Relaxed surfaces of TiTa3N4 (Pm-3m)

Miller indices refer to the conventional cell with roughly a = 4.4 Å. A slab's termination, or an adsorbate's site, needn't be the most stable one. Unless it was free, the lattice is the bulk crystal's, which may come from another functional.

A (100) slab (12 N, 9 Ta and 3 Ti atoms), relaxed in r2SCAN with the first 8 atoms held:
24
Lattice="4.3609 0 0 0 4.3609 0 0 0 25.8022" pbc="T T F"
Ti 0 0 11.811
N 2.18 0 11.811
N 0 2.18 11.811
Ta 2.18 2.18 11.811
N 0 0 13.991
Ta 2.18 0 13.991
Ta 0 2.18 13.991
N 2.18 2.18 13.991
N 2.18 0 7.299
N 0 2.18 7.299
Ti 0 0 7.586
Ta 2.18 2.18 7.563
Ta 2.18 0 9.553
Ta 0 2.18 9.553
N 2.18 2.18 9.645
N 0 0 9.658
N 2.18 0 16.148
N 0 2.18 16.148
Ti 0 0 16.205
Ta 2.18 2.18 16.273
Ta 2.18 0 18.203
Ta 0 2.18 18.203
N 0 0 18.522
N 2.18 2.18 18.6

A (310) slab (32 N, 24 Ta and 8 Ti atoms), relaxed in r2SCAN with the first 24 atoms held:
64
Lattice="4.3609 0 0 0 13.7904 0 0 0 25.2428" pbc="T T F"
N 0 3.448 10.898
Ta 2.18 3.448 10.898
N 0 10.343 10.898
Ta 2.18 10.343 10.898
Ti 0 1.379 11.587
N 2.18 1.379 11.587
Ta 0 8.274 11.587
N 2.18 8.274 11.587
N 0 6.206 12.277
Ta 2.18 6.206 12.277
N 0 13.101 12.277
Ta 2.18 13.101 12.277
Ta 0 4.137 12.966
N 2.18 4.137 12.966
Ti 0 11.032 12.966
N 2.18 11.032 12.966
N 0 2.069 13.656
Ta 2.18 2.069 13.656
N 0 8.964 13.656
Ta 2.18 8.964 13.656
Ta 0 0 14.345
N 2.18 0 14.345
Ti 0 6.895 14.345
N 2.18 6.895 14.345
N 2.18 6.79 7.493
N 2.18 13.671 7.551
Ta 0 6.709 7.722
Ti 0 13.613 7.717
N 0 4.675 7.842
N 0 11.639 7.958
Ta 2.18 11.726 8.326
Ta 2.18 4.838 8.356
N 2.18 2.751 8.647
N 2.18 9.678 8.679
Ta 0 2.919 8.929
Ti 0 9.843 8.938
Ta 2.18 0.857 9.42
Ta 2.18 7.806 9.384
N 0 0.779 9.513
N 0 7.693 9.51
Ti 0 5.546 10.116
Ta 0 12.44 10.138
N 2.18 12.485 10.241
N 2.18 5.597 10.261
N 0 4.762 14.989
N 0 11.679 14.985
Ta 2.18 4.845 15.125
Ta 2.18 11.66 15.122
N 2.18 2.69 15.687
N 2.18 9.491 15.738
Ti 0 2.499 15.811
Ta 0 9.552 15.794
Ta 2.18 0.524 16.392
Ta 2.18 7.34 16.413
N 0 0.633 16.514
N 0 7.561 16.491
Ta 0 5.44 16.93
Ti 0 12.415 16.926
N 2.18 12.52 17.352
Ta 2.18 3.532 17.51
N 2.18 5.644 17.541
Ta 2.18 10.491 17.529
N 0 3.496 17.706
N 0 10.462 17.716

A (110) slab (16 N, 12 Ta and 4 Ti atoms), relaxed in r2SCAN with the first 12 atoms held:
32
Lattice="4.3609 0 0 0 6.1672 0 0 0 27.2345" pbc="T T F"
Ti 0 0 12.075
N 2.18 0 12.075
Ta 0 3.084 12.075
N 2.18 3.084 12.075
N 0 1.542 13.617
Ta 2.18 1.542 13.617
N 0 4.625 13.617
Ta 2.18 4.625 13.617
Ta 0 0 15.159
N 2.18 0 15.159
Ti 0 3.084 15.159
N 2.18 3.084 15.159
N 0 4.58 7.528
Ta 2.18 4.559 7.757
N 2.18 0.126 8.784
N 2.18 2.983 8.954
Ti 0 3.089 9.104
Ta 0 6.077 9.052
Ta 2.18 1.457 10.347
Ta 2.18 4.667 10.448
N 0 1.527 10.587
N 0 4.625 10.591
N 0 1.542 16.643
N 0 4.611 16.648
Ta 2.18 1.584 16.787
Ta 2.18 4.541 16.887
Ti 0 0.005 18.131
Ta 0 2.994 18.183
N 2.18 6.067 18.28
N 2.18 3.209 18.451
Ta 2.18 1.476 19.477
N 0 1.496 19.707
